Relaxed structures from a DFT study of CO adsorbed on TiN(111), with a full layer of O in the places of the next N, and H on one O in three

They can include metastable forms and reference structures, such as a clean host or a free molecule. Learned potentials proposed many of the starting structures, and made any amorphous part.

A slab (CH4N36O25Ti48), relaxed in r2SCAN+rVV10 with the first 48 atoms held:
114
Lattice="10.3475 0 0 -5.1737 8.9612 0 0 0 27" pbc="T T F"
O 1.725 0 5
O 6.898 0 5
O -0.862 1.494 5
O 4.311 1.494 5
O 1.725 2.987 5
O 6.898 2.987 5
O -0.862 4.481 5
O 4.311 4.481 5
O -3.449 5.974 5
O 1.725 5.974 5
O -0.862 7.468 5
O 4.311 7.468 5
Ti 3.449 0 5.95
Ti 8.623 0 5.95
Ti 0.862 1.494 5.95
Ti 6.036 1.494 5.95
Ti -1.725 2.987 5.95
Ti 3.449 2.987 5.95
Ti 0.862 4.481 5.95
Ti 6.036 4.481 5.95
Ti -1.725 5.974 5.95
Ti 3.449 5.974 5.95
Ti -4.311 7.468 5.95
Ti 0.862 7.468 5.95
N 0 0 7.17
N 5.174 0 7.17
N 2.587 1.494 7.17
N 7.761 1.494 7.17
N 0 2.987 7.17
N 5.174 2.987 7.17
N -2.587 4.481 7.17
N 2.587 4.481 7.17
N 0 5.974 7.17
N 5.174 5.974 7.17
N -2.587 7.468 7.17
N 2.587 7.468 7.17
Ti 1.725 0 8.389
Ti 6.898 0 8.389
Ti -0.862 1.494 8.389
Ti 4.311 1.494 8.389
Ti 1.725 2.987 8.389
Ti 6.898 2.987 8.389
Ti -0.862 4.481 8.389
Ti 4.311 4.481 8.389
Ti -3.449 5.974 8.389
Ti 1.725 5.974 8.389
Ti -0.862 7.468 8.389
Ti 4.311 7.468 8.389
N 0.86 1.498 9.615
N 6.034 1.498 9.615
N -1.721 2.988 9.616
N 3.453 2.988 9.616
N 0.86 4.477 9.614
N 6.034 4.477 9.614
N -1.727 5.978 9.616
N 3.448 5.978 9.616
N -4.307 7.468 9.616
N 0.867 7.468 9.615
N -1.727 8.958 9.613
N 3.447 8.958 9.614
Ti 0 -0.001 10.839
Ti 2.584 1.493 10.836
Ti 7.759 1.492 10.838
Ti 2.587 4.479 10.838
Ti 7.76 4.48 10.84
Ti -0.001 5.974 10.839
Ti 5.173 5.973 10.84
Ti 0 8.959 10.836
Ti 0.001 2.989 10.857
Ti 5.175 2.99 10.857
Ti -2.585 7.47 10.857
Ti 2.588 7.47 10.857
N -0.857 1.502 12.069
N 4.316 1.501 12.064
N 1.711 2.987 12.069
N 6.885 2.989 12.07
N -0.856 4.47 12.07
N 4.319 4.47 12.07
N -3.445 5.981 12.071
N 1.729 5.983 12.069
N -0.875 7.467 12.068
N 4.299 7.468 12.07
N 1.732 8.95 12.069
N -3.444 8.95 12.068
Ti 3.489 0.068 13.248
Ti 6.077 1.428 13.247
Ti 3.372 2.99 13.247
Ti 8.665 0.071 13.258
Ti 0.906 1.424 13.251
Ti 8.542 2.987 13.251
Ti 6.076 4.55 13.268
Ti 0.903 4.553 13.258
Ti -1.684 5.905 13.252
Ti 3.49 5.904 13.251
Ti 0.781 7.471 13.251
Ti 5.956 7.469 13.252
O 5.169 0.002 14.274
O 2.59 1.49 14.274
O 7.758 1.49 14.271
O 2.585 4.477 14.271
O 7.761 4.478 14.272
O -0.001 5.972 14.272
O 5.171 5.973 14.273
O 5.173 8.96 14.272
O -0.001 2.984 14.384
O 5.169 2.979 14.376
O -2.587 7.468 14.386
O 2.585 7.465 14.384
H 5.111 2.878 15.336
H -0.009 2.981 15.346
H -2.587 7.467 15.349
H 2.586 7.456 15.346
C 4.216 1.321 16.761
O 3.686 0.4 17.134

A slab (CH4N36O25Ti48), relaxed in r2SCAN+rVV10 with the first 48 atoms held:
114
Lattice="10.3475 0 0 -5.1737 8.9612 0 0 0 27" pbc="T T F"
O 1.725 0 5
O 6.898 0 5
O -0.862 1.494 5
O 4.311 1.494 5
O 1.725 2.987 5
O 6.898 2.987 5
O -0.862 4.481 5
O 4.311 4.481 5
O -3.449 5.974 5
O 1.725 5.974 5
O -0.862 7.468 5
O 4.311 7.468 5
Ti 3.449 0 5.95
Ti 8.623 0 5.95
Ti 0.862 1.494 5.95
Ti 6.036 1.494 5.95
Ti -1.725 2.987 5.95
Ti 3.449 2.987 5.95
Ti 0.862 4.481 5.95
Ti 6.036 4.481 5.95
Ti -1.725 5.974 5.95
Ti 3.449 5.974 5.95
Ti -4.311 7.468 5.95
Ti 0.862 7.468 5.95
N 0 0 7.17
N 5.174 0 7.17
N 2.587 1.494 7.17
N 7.761 1.494 7.17
N 0 2.987 7.17
N 5.174 2.987 7.17
N -2.587 4.481 7.17
N 2.587 4.481 7.17
N 0 5.974 7.17
N 5.174 5.974 7.17
N -2.587 7.468 7.17
N 2.587 7.468 7.17
Ti 1.725 0 8.389
Ti 6.898 0 8.389
Ti -0.862 1.494 8.389
Ti 4.311 1.494 8.389
Ti 1.725 2.987 8.389
Ti 6.898 2.987 8.389
Ti -0.862 4.481 8.389
Ti 4.311 4.481 8.389
Ti -3.449 5.974 8.389
Ti 1.725 5.974 8.389
Ti -0.862 7.468 8.389
Ti 4.311 7.468 8.389
N 0.861 1.498 9.615
N 6.034 1.498 9.616
N -1.721 2.988 9.616
N 3.454 2.988 9.616
N 0.86 4.477 9.613
N 6.034 4.477 9.614
N -1.726 5.978 9.616
N 3.447 5.978 9.616
N -4.307 7.468 9.615
N 0.866 7.468 9.616
N -1.726 8.957 9.613
N 3.447 8.958 9.613
Ti 5.173 -0.001 10.838
Ti 2.587 1.492 10.836
Ti 7.76 1.492 10.838
Ti -2.586 4.479 10.839
Ti 2.587 4.48 10.839
Ti 0 5.972 10.839
Ti 5.173 5.974 10.838
Ti 5.174 8.959 10.836
Ti 0 2.99 10.857
Ti 5.174 2.99 10.857
Ti -2.586 7.47 10.857
Ti 2.588 7.471 10.857
N -0.861 1.502 12.065
N 4.316 1.502 12.069
N 1.713 2.99 12.066
N 6.887 2.987 12.071
N -0.855 4.469 12.072
N 4.318 4.47 12.07
N -3.445 5.983 12.069
N 1.728 5.981 12.07
N -0.876 7.468 12.07
N 4.298 7.468 12.07
N -3.442 8.948 12.067
N 1.731 8.95 12.07
Ti 0.899 1.431 13.233
Ti 3.367 2.987 13.25
Ti 3.488 0.072 13.258
Ti 8.665 0.072 13.257
Ti 6.078 1.424 13.25
Ti 8.544 2.99 13.258
Ti 0.9 4.551 13.265
Ti 6.076 4.553 13.257
Ti -1.685 5.905 13.251
Ti 3.489 5.904 13.25
Ti 0.781 7.47 13.25
Ti 5.955 7.47 13.251
O -0.001 0 14.273
O 2.582 1.492 14.273
O 7.76 1.489 14.273
O 2.585 4.476 14.273
O 7.756 4.479 14.271
O -0.001 5.974 14.271
O 5.172 5.973 14.272
O -0.003 8.959 14.272
O 0.001 2.98 14.376
O 5.172 2.985 14.383
O -2.59 7.467 14.387
O 2.585 7.465 14.384
H 0.058 2.872 15.336
H 5.172 2.982 15.346
H -2.591 7.459 15.349
H 2.578 7.458 15.346
C 0.995 1.259 16.742
O 1.529 0.336 17.106

A slab (CH4N36O25Ti48), relaxed in rev-vdW-DF2 with the first 48 atoms held:
114
Lattice="10.362 0 0 -5.181 8.9737 0 0 0 27.0378" pbc="T T F"
O 1.727 0 5.007
O 6.908 0 5.007
O -0.863 1.496 5.007
O 4.317 1.496 5.007
O 1.727 2.991 5.007
O 6.908 2.991 5.007
O -0.863 4.487 5.007
O 4.317 4.487 5.007
O -3.454 5.982 5.007
O 1.727 5.982 5.007
O -0.863 7.479 5.007
O 4.317 7.479 5.007
Ti 3.454 0 5.958
Ti 8.635 0 5.958
Ti 0.863 1.496 5.958
Ti 6.045 1.496 5.958
Ti -1.727 2.991 5.958
Ti 3.454 2.991 5.958
Ti 0.863 4.487 5.958
Ti 6.045 4.487 5.958
Ti -1.727 5.982 5.958
Ti 3.454 5.982 5.958
Ti -4.317 7.479 5.958
Ti 0.863 7.479 5.958
N 0 0 7.18
N 5.181 0 7.18
N 2.591 1.496 7.18
N 7.772 1.496 7.18
N 0 2.991 7.18
N 5.181 2.991 7.18
N -2.591 4.487 7.18
N 2.591 4.487 7.18
N 0 5.982 7.18
N 5.181 5.982 7.18
N -2.591 7.479 7.18
N 2.591 7.479 7.18
Ti 1.727 0 8.401
Ti 6.908 0 8.401
Ti -0.863 1.496 8.401
Ti 4.317 1.496 8.401
Ti 1.727 2.991 8.401
Ti 6.908 2.991 8.401
Ti -0.863 4.487 8.401
Ti 4.317 4.487 8.401
Ti -3.454 5.982 8.401
Ti 1.727 5.982 8.401
Ti -0.863 7.479 8.401
Ti 4.317 7.479 8.401
N 0.862 1.5 9.629
N 6.043 1.5 9.63
N -1.723 2.992 9.629
N 3.458 2.992 9.629
N 0.862 4.484 9.627
N 6.043 4.484 9.628
N -1.728 5.986 9.63
N 3.452 5.987 9.63
N -4.313 7.478 9.628
N 0.868 7.479 9.63
N -1.729 8.97 9.627
N 3.452 8.97 9.627
Ti 5.18 0 10.853
Ti 2.591 1.494 10.851
Ti 7.771 1.495 10.853
Ti 0.001 2.994 10.871
Ti 5.181 2.994 10.872
Ti -2.59 4.485 10.854
Ti 2.591 4.487 10.853
Ti 0 5.982 10.854
Ti 5.181 5.983 10.853
Ti -2.589 7.48 10.872
Ti 2.592 7.482 10.872
Ti -5.18 8.972 10.851
N -0.862 1.505 12.079
N 4.322 1.505 12.083
N 1.716 2.995 12.08
N 6.897 2.992 12.086
N -0.856 4.476 12.086
N 4.324 4.477 12.085
N -3.449 5.992 12.083
N 1.731 5.99 12.085
N -0.876 7.479 12.085
N 4.305 7.479 12.085
N -3.446 8.961 12.081
N 1.733 8.963 12.085
Ti 0.9 1.433 13.249
Ti 3.493 0.073 13.275
Ti 8.678 0.072 13.274
Ti 6.086 1.427 13.268
Ti 3.373 2.991 13.267
Ti 8.557 2.994 13.275
Ti 0.902 4.557 13.282
Ti 6.084 4.559 13.274
Ti -1.687 5.914 13.267
Ti 3.494 5.913 13.268
Ti 0.783 7.48 13.267
Ti 5.964 7.481 13.268
O 0 0.002 14.3
O 2.585 1.494 14.3
O 7.771 1.492 14.299
O 2.589 4.483 14.299
O 7.768 4.486 14.298
O -0.001 5.983 14.297
O 5.18 5.982 14.298
O -0.003 8.972 14.298
O 0 2.986 14.398
O 5.179 2.99 14.408
O -2.592 7.476 14.411
O 2.589 7.476 14.408
H 0.063 2.869 15.367
H 5.181 2.987 15.381
H -2.59 7.461 15.384
H 2.582 7.469 15.381
C 0.897 1.423 16.853
O 1.403 0.534 17.341

A slab (CH4N36O25Ti48), relaxed in vdW-DF2 with the first 48 atoms held:
114
Lattice="10.6041 0 0 -5.3021 9.1834 0 0 0 27.6696" pbc="T T F"
O 1.768 0 5.124
O 7.069 0 5.124
O -0.883 1.531 5.124
O 4.418 1.531 5.124
O 1.768 3.061 5.124
O 7.069 3.061 5.124
O -0.883 4.592 5.124
O 4.418 4.592 5.124
O -3.535 6.122 5.124
O 1.768 6.122 5.124
O -0.883 7.653 5.124
O 4.418 7.653 5.124
Ti 3.534 0 6.098
Ti 8.837 0 6.098
Ti 0.883 1.531 6.098
Ti 6.186 1.531 6.098
Ti -1.768 3.061 6.098
Ti 3.534 3.061 6.098
Ti 0.883 4.592 6.098
Ti 6.186 4.592 6.098
Ti -1.768 6.122 6.098
Ti 3.534 6.122 6.098
Ti -4.418 7.653 6.098
Ti 0.883 7.653 6.098
N 0 0 7.348
N 5.302 0 7.348
N 2.651 1.531 7.348
N 7.953 1.531 7.348
N 0 3.061 7.348
N 5.302 3.061 7.348
N -2.651 4.592 7.348
N 2.651 4.592 7.348
N 0 6.122 7.348
N 5.302 6.122 7.348
N -2.651 7.653 7.348
N 2.651 7.653 7.348
Ti 1.768 0 8.597
Ti 7.069 0 8.597
Ti -0.883 1.531 8.597
Ti 4.418 1.531 8.597
Ti 1.768 3.061 8.597
Ti 7.069 3.061 8.597
Ti -0.883 4.592 8.597
Ti 4.418 4.592 8.597
Ti -3.535 6.122 8.597
Ti 1.768 6.122 8.597
Ti -0.883 7.653 8.597
Ti 4.418 7.653 8.597
N 0.882 1.535 9.852
N 6.184 1.536 9.853
N -1.763 3.062 9.852
N 3.54 3.062 9.852
N 0.881 4.588 9.851
N 6.184 4.588 9.851
N -1.769 6.127 9.853
N 3.533 6.127 9.853
N -4.413 7.653 9.852
N 0.888 7.654 9.853
N -1.77 9.179 9.85
N 3.532 9.179 9.85
Ti 5.301 -0.001 11.098
Ti 2.652 1.529 11.095
Ti 7.953 1.53 11.098
Ti 0.001 3.065 11.131
Ti 5.303 3.065 11.131
Ti -2.65 4.59 11.099
Ti 2.651 4.591 11.099
Ti 0 6.121 11.099
Ti 5.302 6.123 11.098
Ti -2.649 7.656 11.132
Ti 2.652 7.657 11.131
Ti 5.302 9.181 11.095
N -0.883 1.538 12.361
N 4.422 1.538 12.365
N 1.758 3.064 12.363
N 7.06 3.062 12.368
N -0.878 4.582 12.369
N 4.424 4.583 12.367
N -3.531 6.13 12.365
N 1.77 6.129 12.366
N -0.895 7.654 12.367
N 4.407 7.654 12.366
N -3.528 9.173 12.363
N 1.773 9.174 12.367
Ti 3.581 0.084 13.588
Ti 8.886 0.084 13.587
Ti 0.927 1.459 13.56
Ti 6.234 1.452 13.58
Ti 3.44 3.061 13.58
Ti 8.746 3.065 13.587
Ti 0.928 4.674 13.595
Ti 6.232 4.676 13.587
Ti -1.721 6.045 13.581
Ti 3.581 6.042 13.579
Ti 0.79 7.656 13.58
Ti 6.093 7.657 13.581
O -0.001 0.001 14.607
O 5.299 -0.001 14.607
O 2.647 1.529 14.607
O 7.953 1.528 14.608
O 2.65 4.589 14.608
O 7.949 4.591 14.607
O -0.001 6.122 14.607
O 5.301 6.122 14.607
O 0.001 3.056 14.717
O 5.3 3.06 14.723
O -2.654 7.653 14.727
O 2.65 7.652 14.723
H 0.041 2.978 15.686
H 5.301 3.057 15.693
H -2.655 7.648 15.697
H 2.644 7.645 15.693
C 1.019 1.288 17.239
O 1.56 0.353 17.585
